Relaxed structures from a DFT study of an N vacancy near the interface of Si3N4 on the polar faces of GaN

They can include metastable forms and reference structures, such as a clean host or a free molecule. Learned potentials proposed many of the starting structures, and made any amorphous part.

A periodic cell (Ga150H42N291Si100, charge +1), relaxed in HSE06:
583
Lattice="11.0371 11.4701 0 -11.9201 11.4701 0 -0.2932 -0.2245 23.9293" pbc="T T T"
H -4.199 10.26 0.05
H 7.243 10.288 0.016
N 9.738 12.682 0.434
N 0.041 6.597 0.514
N -1.764 12.68 0.459
N -0.413 18.083 0.538
N -2.282 4.382 0.676
N -2.743 15.864 0.692
N -5.811 16.418 0.738
N 0.786 3.535 0.813
N 2.168 8.838 0.834
N -0.938 9.616 0.791
N -7.191 11.084 0.827
N 4.306 11.074 0.773
N -4.913 13.408 0.805
N 6.555 13.422 0.811
N -8.048 14.133 0.791
N 3.394 14.168 0.839
N 0.312 15.019 0.839
N 5.694 16.434 0.767
N -1.377 21.088 0.792
N 3.064 5.752 0.861
N -3.17 7.338 0.927
N -6.214 8.063 0.926
N 5.267 8.063 0.894
N -10.227 11.88 0.865
N 1.243 11.885 0.861
N 2.615 17.23 0.885
N -3.619 18.811 0.922
N 1.728 20.31 0.856
N -4.055 10.379 1.037
N 7.421 10.391 1.002
Ga 8.301 13.951 1.248
Ga -1.336 7.815 1.342
Ga -2.241 10.95 1.341
Ga 9.237 10.956 1.315
Ga -3.176 13.953 1.269
Ga 0.411 1.659 1.364
Ga 2.607 4.05 1.434
Ga -0.508 4.844 1.399
Ga 4.751 6.248 1.414
Ga 1.787 7.005 1.354
Ga 0.843 10.164 1.399
Ga 6.091 11.728 1.447
Ga -0.036 13.134 1.369
Ga -6.218 14.61 1.408
Ga 5.25 14.627 1.412
Ga -0.969 16.333 1.422
Ga -4.09 17.017 1.447
Ga 4.311 17.714 1.427
Ga 1.34 18.484 1.371
Ga -1.787 19.293 1.352
Ga 0.403 21.631 1.407
Ga -3.624 5.54 1.456
Ga -7.566 9.314 1.53
Ga 3.918 9.324 1.491
Ga -5.386 11.721 1.465
Ga -8.552 12.359 1.491
Ga 2.933 12.356 1.457
Ga 2.138 15.538 1.47
Ga -4.477 8.589 1.583
Ga 7 8.604 1.559
N 0.357 1.73 3.338
N -0.503 4.817 3.322
N 1.694 7.075 3.34
N -1.369 7.831 3.306
N -2.256 10.925 3.313
N 9.221 10.928 3.295
N -0.087 13.201 3.343
N -3.122 13.964 3.277
N 8.359 13.964 3.265
N -0.955 16.293 3.34
N -1.815 19.305 3.312
N 2.58 3.982 3.384
N -3.599 5.536 3.377
N 4.817 6.305 3.38
N -7.567 9.352 3.441
N 3.91 9.354 3.409
N 0.815 10.11 3.368
N -5.384 11.654 3.414
N 6.092 11.656 3.399
N -8.445 12.41 3.426
N 3.034 12.408 3.406
N -6.263 14.716 3.364
N 5.212 14.721 3.37
N 2.126 15.46 3.411
N -4.051 17.008 3.368
N 4.375 17.774 3.395
N 1.25 18.549 3.359
N 0.374 21.582 3.377
N -4.472 8.597 3.482
N 7.003 8.604 3.46
Ga 0.811 3.498 3.989
Ga -2.261 4.256 3.977
Ga 3.024 5.79 3.969
Ga -0.049 6.586 4.009
Ga -3.121 7.318 4.023
Ga 2.123 8.847 4.018
Ga -0.945 9.63 3.983
Ga -4.02 10.413 4.022
Ga 7.457 10.419 4.005
Ga -10.241 11.91 3.999
Ga 1.242 11.91 3.989
Ga -1.826 12.696 4.002
Ga 9.651 12.698 3.992
Ga -4.905 13.454 3.967
Ga 6.572 13.457 3.955
Ga -8.015 14.196 4.035
Ga 3.46 14.194 4.031
Ga 0.36 14.97 4.003
Ga -2.711 15.731 3.981
Ga -5.819 16.488 4.018
Ga 5.665 16.488 4.024
Ga 2.582 17.265 3.987
Ga -0.494 18.062 4.02
Ga -3.571 18.794 4.012
Ga 1.678 20.318 4.037
Ga -1.392 21.106 3.98
Ga -6.247 8.068 4.075
Ga 5.229 8.074 4.054
Ga -7.132 11.146 4.073
Ga 4.345 11.148 4.055
N 0.81 3.506 5.947
N -2.262 4.27 5.93
N 3.02 5.798 5.937
N -0.951 9.638 5.941
N -4.913 13.451 5.936
N 6.567 13.453 5.928
N -2.706 15.74 5.932
N -1.393 21.113 5.939
N -1.385 1.219 5.955
N -0.067 6.576 5.956
N -3.133 7.336 5.963
N -6.25 8.088 6.006
N 5.226 8.091 5.987
N -9.349 8.869 5.983
N 2.13 8.868 5.966
N -4.024 10.407 5.971
N 7.455 10.41 5.956
N -7.134 11.154 6.013
N 4.343 11.155 5.997
N -10.233 11.922 5.969
N 1.246 11.921 5.962
N -1.828 12.687 5.963
N -8.017 14.208 5.982
N 3.461 14.208 5.98
N 0.367 14.975 5.957
N -5.806 16.496 5.958
N 5.676 16.497 5.966
N 2.581 17.269 5.953
N -0.507 18.047 5.966
N -3.577 18.809 5.952
Ga 0.379 1.729 6.622
Ga -2.716 2.489 6.584
Ga 2.576 4.02 6.596
Ga -0.499 4.784 6.588
Ga -3.593 5.546 6.569
Ga 4.782 6.296 6.591
Ga 1.71 7.08 6.587
Ga -1.375 7.869 6.606
Ga -4.472 8.616 6.587
Ga 7.004 8.621 6.57
Ga -7.583 9.364 6.623
Ga 3.893 9.367 6.607
Ga -10.671 10.146 6.626
Ga 0.809 10.145 6.62
Ga -2.261 10.904 6.617
Ga 9.215 10.908 6.609
Ga -5.359 11.673 6.608
Ga 6.118 11.675 6.596
Ga -8.474 12.431 6.627
Ga 3.004 12.431 6.621
Ga -0.061 13.196 6.626
Ga -3.157 13.959 6.588
Ga -6.246 14.709 6.593
Ga 5.233 14.709 6.594
Ga 2.136 15.489 6.602
Ga -0.941 16.254 6.591
Ga -4.036 17.02 6.559
Ga 4.343 17.762 6.608
Ga 1.271 18.548 6.599
Ga -1.818 19.343 6.6
N -2.721 2.501 8.538
N -0.491 4.795 8.541
N -3.601 5.568 8.508
N 4.785 6.293 8.538
N 1.71 7.091 8.53
N -4.483 8.627 8.531
N 6.997 8.631 8.513
N 3.887 9.36 8.546
N -3.163 13.968 8.541
N -6.254 14.708 8.544
N 5.225 14.71 8.546
N -0.928 16.262 8.543
N -4.04 17.038 8.495
N 1.277 18.558 8.541
N -1.811 19.376 8.549
N 0.388 1.73 8.597
N 2.574 4.021 8.553
N -6.69 6.289 8.556
N -1.374 7.903 8.556
N -7.585 9.357 8.563
N 0.813 10.148 8.592
N -10.662 10.151 8.598
N -2.265 10.908 8.578
N 9.214 10.912 8.57
N -5.372 11.665 8.57
N 6.105 11.667 8.558
N -8.474 12.437 8.584
N 3.002 12.438 8.576
N -0.054 13.199 8.598
N 2.135 15.491 8.561
Ga -2.277 4.304 9.131
Ga -0.058 6.604 9.143
Ga -3.147 7.355 9.133
Ga 5.233 8.09 9.126
Ga -2.716 15.774 9.124
Ga -5.792 16.492 9.144
Ga -0.496 18.073 9.137
Ga -3.587 18.828 9.115
Ga -1.395 1.232 9.192
Ga 0.827 3.519 9.233
Ga -5.352 5.018 9.166
Ga 3.008 5.806 9.186
Ga -6.243 8.081 9.152
Ga -9.346 8.86 9.224
Ga 2.131 8.861 9.22
Ga -4.035 10.396 9.195
Ga 7.441 10.401 9.183
Ga -7.158 11.142 9.182
Ga 4.318 11.144 9.173
Ga -1.834 12.699 9.195
Ga -4.928 13.45 9.191
Ga 6.55 13.451 9.187
Ga -8.025 14.225 9.209
Ga 3.455 14.221 9.216
Ga 0.392 14.985 9.24
Ga 2.573 17.27 9.205
Ga -0.934 9.677 9.287
Ga -10.214 11.916 9.285
Ga 1.264 11.912 9.281
Ga -1.376 21.152 9.281
N -2.722 15.819 11.048
N -3.576 18.856 11.03
N -1.417 1.253 11.134
N -2.286 4.35 11.058
N -5.34 4.99 11.121
N 2.999 5.816 11.13
N -0.067 6.644 11.066
N -3.14 7.385 11.052
N -6.232 8.051 11.093
N 5.246 8.067 11.062
N -7.196 11.097 11.123
N 4.278 11.099 11.11
N -1.859 12.717 11.137
N -5.778 16.467 11.093
N -0.499 18.111 11.057
N 0.818 3.539 11.228
N -9.334 8.839 11.182
N 2.14 8.839 11.182
N -4.049 10.397 11.166
N 7.428 10.404 11.153
N -4.931 13.437 11.162
N 6.55 13.438 11.156
N -8.028 14.239 11.168
N 3.454 14.231 11.172
N 0.388 15.003 11.238
N 2.567 17.278 11.152
N -0.928 9.745 11.325
N -10.197 11.908 11.277
N 1.275 11.901 11.262
N -1.366 21.221 11.316
Ga -0.958 16.343 11.646
Ga -2.709 2.573 11.698
Ga -0.526 4.877 11.654
Ga -3.612 5.632 11.728
Ga -6.681 6.256 11.723
Ga 4.797 6.274 11.664
Ga -4.483 8.594 11.724
Ga 6.999 8.597 11.694
Ga 3.927 9.291 11.741
Ga -5.438 11.629 11.724
Ga 6.033 11.634 11.714
Ga -3.146 14.044 11.691
Ga -4.05 17.103 11.707
Ga -1.829 19.373 11.725
Ga 0.348 1.725 11.843
Ga 1.669 7.06 11.819
Ga -1.396 7.903 11.75
Ga -7.551 9.283 11.752
Ga -8.42 12.446 11.848
Ga -0.089 13.187 11.846
Ga -6.254 14.706 11.758
Ga 5.223 14.691 11.777
Ga 1.235 18.527 11.815
Ga 2.59 4.068 11.895
Ga -2.351 11.005 11.862
Ga 9.125 11.009 11.856
Ga 3.047 12.438 11.858
Ga 2.165 15.527 11.924
Ga -10.552 10.109 12.006
Ga 0.924 10.112 12.01
H 0.2 1.548 13.388
H -8.079 12.63 13.45
H 3.305 12.59 13.446
H -0.229 12.988 13.39
N 5.659 11.486 13.55
N -2.961 14.436 13.539
N -2.547 2.967 13.551
N -0.696 5.212 13.591
N -6.46 6.109 13.625
N 5.01 6.139 13.551
N -4.505 8.308 13.627
N 6.985 8.296 13.587
N -5.815 11.464 13.561
N -1.12 16.679 13.579
N -3.837 17.256 13.624
N -1.923 19.293 13.622
N -3.406 5.795 13.65
N 1.385 7.139 13.748
N -1.5 7.832 13.655
N 4.047 8.698 13.742
N 0.962 18.605 13.738
N 2.91 4.321 13.773
N -7.428 8.681 13.755
N 2.515 15.751 13.803
N 8.576 11.482 13.933
N -6.361 14.642 13.855
N 5.132 14.604 13.876
H -0.028 4.55 14.008
N -9.909 9.816 13.966
N 1.548 9.821 13.976
N -2.906 11.476 13.957
H -0.457 16.014 14.001
Si -2.337 4.587 14.083
H -7.224 9.619 14.127
H 4.246 9.634 14.122
H 6.104 14.849 14.094
H -5.396 14.906 14.079
Si -2.761 16.057 14.067
Si -3.52 18.897 14.139
Si -3.095 7.434 14.183
Si -5.992 7.622 14.215
Si 5.491 7.633 14.177
Si -0.235 6.847 14.275
Si -7.408 16.179 14.291
Si -0.658 18.313 14.251
H 0.446 2.682 14.445
Si 4.115 16.118 14.368
Si 2.371 8.348 14.483
H -2.164 10.984 14.501
H 9.315 10.988 14.479
Si -6.337 12.824 14.533
H 0.016 14.131 14.454
Si 1.938 19.808 14.49
Si 6.954 11.188 14.619
Si 5.155 12.81 14.582
Si -4.529 11.205 14.652
Si -3.076 13.2 14.695
Si 8.386 13.196 14.707
N 0.115 14.876 15.147
N 0.552 3.408 15.157
Si 2.167 3.941 15.257
Si -10.581 10.598 15.255
Si 0.878 10.596 15.275
N -4.67 12.884 15.254
N 6.811 12.851 15.286
Si 1.737 15.384 15.269
N -10.396 12.282 15.479
N 1.067 12.272 15.529
N -2.28 4.332 15.748
N -0.823 10.652 15.702
N -2.708 15.813 15.733
N -1.246 22.131 15.672
N -8.542 14.239 15.797
N -3.444 19.344 15.846
N -1.382 1.844 15.898
N -5.801 7.705 15.929
N 5.693 7.659 15.892
N -3.037 7.884 15.902
N 6.588 10.182 15.926
N 4.211 11.937 15.905
N -7.261 11.987 15.901
N -1.823 13.318 15.9
N 2.921 14.212 15.854
N 4.635 4.937 16.004
N -0.408 6.787 16.028
N -4.897 10.261 16.022
N -0.815 18.271 15.999
N 4.265 16.299 16.102
Si -0.872 3.464 16.164
N -8.682 8.047 16.191
N 2.796 8.039 16.175
Si -8.893 12.673 16.219
Si -1.306 14.938 16.156
Si -0.095 0.821 16.257
Si -0.556 12.281 16.291
Si 2.574 12.65 16.284
H -2.857 16.604 16.342
H -2.439 5.115 16.365
Si 7.04 8.596 16.428
N 1.514 16.728 16.4
N 1.932 5.231 16.45
Si -4.464 8.644 16.482
H -5.27 13.763 16.746
Si -7.316 14.903 16.815
Si -1.686 7.585 16.924
Si -7.118 7.946 16.932
Si 4.375 7.931 16.889
N -10.2 10.034 16.901
N 1.264 10.021 16.919
Si -6.29 10.909 16.947
Si 5.269 10.868 16.915
Si -2.09 19.086 16.871
Si 4.085 14.806 16.992
H 5.963 13.518 17.07
Si 0.058 17.23 17.144
Si 3.436 5.399 17.212
Si 0.468 5.745 17.167
Si 3.004 16.864 17.208
Si -0.388 10.209 17.325
Si -0.809 21.694 17.294
N -5.951 14.143 17.425
N 4.241 9.576 17.519
N -0.422 4.199 17.615
Si -9 9.159 17.622
Si 2.505 9.163 17.599
N -7.28 9.607 17.564
N -0.843 15.679 17.6
N 5.238 13.818 17.726
H -4.65 6.049 17.831
H -5.066 17.543 17.795
N -9.29 12.775 17.869
N 2.144 12.821 17.93
N -1.61 20.406 17.933
N -0.119 0.344 17.988
N -1.217 8.929 17.958
N -0.621 11.802 18.023
N -2.066 6.422 18.118
N 4.074 6.696 18.1
N 7.098 8.77 18.147
N -2.472 17.935 18.058
N 3.625 18.164 18.122
N 3.641 3.956 18.163
N -4.496 8.847 18.2
N 6.403 11.587 18.173
H -9.914 12.079 18.246
N 3.05 15.472 18.213
N -5.37 11.677 18.348
H 1.599 12.08 18.342
N 0.598 6.747 18.59
H 8.325 13.591 18.649
N 0.186 18.233 18.572
Si -3.941 17.517 18.744
Si -3.549 5.993 18.808
Si 7.383 10.369 18.872
Si -5.886 13.257 18.882
Si -9.025 14.098 18.88
Si 2.23 14.189 18.948
Si -4.264 10.438 18.968
Si -1.836 15.374 19.032
N -1.825 2.203 19.136
Si -1.417 3.882 19.054
Si 5.454 12.735 19.152
N -2.292 13.707 19.159
N 2.111 8.837 19.335
Si -1.078 0.694 19.413
N -3.107 4.437 19.372
Si -0.889 6.479 19.41
N -9.347 8.82 19.377
Si -1.596 12.16 19.43
N -3.497 15.993 19.354
Si -1.326 17.994 19.365
N -2.601 10.701 19.508
N 9 10.687 19.489
Si -1.432 9.292 19.649
H -3.212 13.737 19.593
Si -1.801 20.775 19.636
Si -5.029 8.138 19.749
Si 6.51 8.133 19.709
Si 4.289 6.293 19.818
N -7.585 13.445 19.762
Si 3.822 17.672 19.834
Si 1.607 7.257 19.924
N 4.527 11.387 19.946
Si 1.172 18.701 19.946
N 1.667 2.986 20.036
N 0.855 14.474 19.977
N -0.456 4.909 20.063
N 3.38 13.739 20.117
N -0.957 16.46 20.056
N 2.591 5.856 20.243
N -4.005 6.877 20.236
N 4.992 16.333 20.181
N -6.486 16.374 20.176
N -4.422 18.316 20.228
N -6.621 7.835 20.345
N -1.589 7.751 20.334
N 4.908 7.925 20.268
N 6.655 9.757 20.309
N -5.292 14.095 20.266
N 2.117 17.286 20.28
N -2.024 19.247 20.305
Si -4.363 4.018 20.448
N -4.984 9.771 20.376
N 5.968 13.92 20.371
N -9.6 11.719 20.461
N 1.678 11.771 20.506
Si -4.763 15.743 20.451
Si 1.25 4.62 20.602
N -0.061 9.881 20.571
Si -9.758 9.998 20.641
Si 1.698 10.047 20.573
Si 0.684 16.1 20.62
N -0.462 21.362 20.602
Si -7.86 11.876 20.672
Si -6.885 14.756 20.7
Si 4.784 9.744 20.794
Si 3.317 12.176 20.798
Si 4.464 14.795 20.77
Si 1.287 1.52 21.037
Si -6.861 9.506 20.996
N -0.383 0.95 21.093
H -0.407 10.691 21.102
Si 0.665 13.046 21.062
H -0.813 22.186 21.102
N -0.961 12.368 21.166
Si -2.803 7.348 21.468
N 0.703 7.325 21.527
H 0.142 8.176 21.486
Si -3.217 18.834 21.463
N 0.247 18.798 21.537
H -0.292 19.661 21.496
N 3.139 9.878 21.661
N -8.475 9.677 21.89
Si 7.274 10.086 21.908
Si -4.291 10.055 21.954
N 7.98 11.734 22.125
N -4.109 4.275 22.18
N -3.608 11.713 22.209
N -4.572 15.853 22.194
N 0.832 4.778 22.302
N -1.919 5.984 22.332
N -3.324 8.714 22.307
N 8.197 8.726 22.313
N -7.383 14.975 22.316
N 0.32 16.27 22.325
N 5.538 10.151 22.388
N -7.742 12.312 22.37
H 7.182 12.303 22.425
N 4.078 15.077 22.421
N -2.371 17.484 22.353
Si -1.621 1.241 22.497
N -1.328 3.006 22.512
H 5.327 6.053 22.547
N -6.026 10.003 22.503
N 3.621 12.391 22.471
Si -2.139 12.692 22.536
N 1.219 13.747 22.543
N -1.826 14.479 22.532
N 1.724 2.211 22.551
H -5.982 6.089 22.563
Si -0.145 6.18 22.62
Si -0.608 17.681 22.644
H -4.369 12.238 22.657
Si -2.496 4.363 22.834
Si -2.954 15.863 22.856
Si -6.18 16.159 22.923
Si 5.348 16.164 22.949
Si 0.423 3.299 23.021
Si -7.487 10.747 23.028
Si 4.053 10.816 22.954
Si -8.45 13.75 23.003
Si 2.975 13.855 23.049
Si -0.078 14.796 23.048
H 1.93 8.625 23.743
H -1.292 9.391 23.701
H -1.728 20.85 23.702
H -3.529 7.276 23.849
H -6.47 7.912 23.839
H 5.011 7.894 23.806
H -3.96 18.748 23.843
H 1.518 20.11 23.766
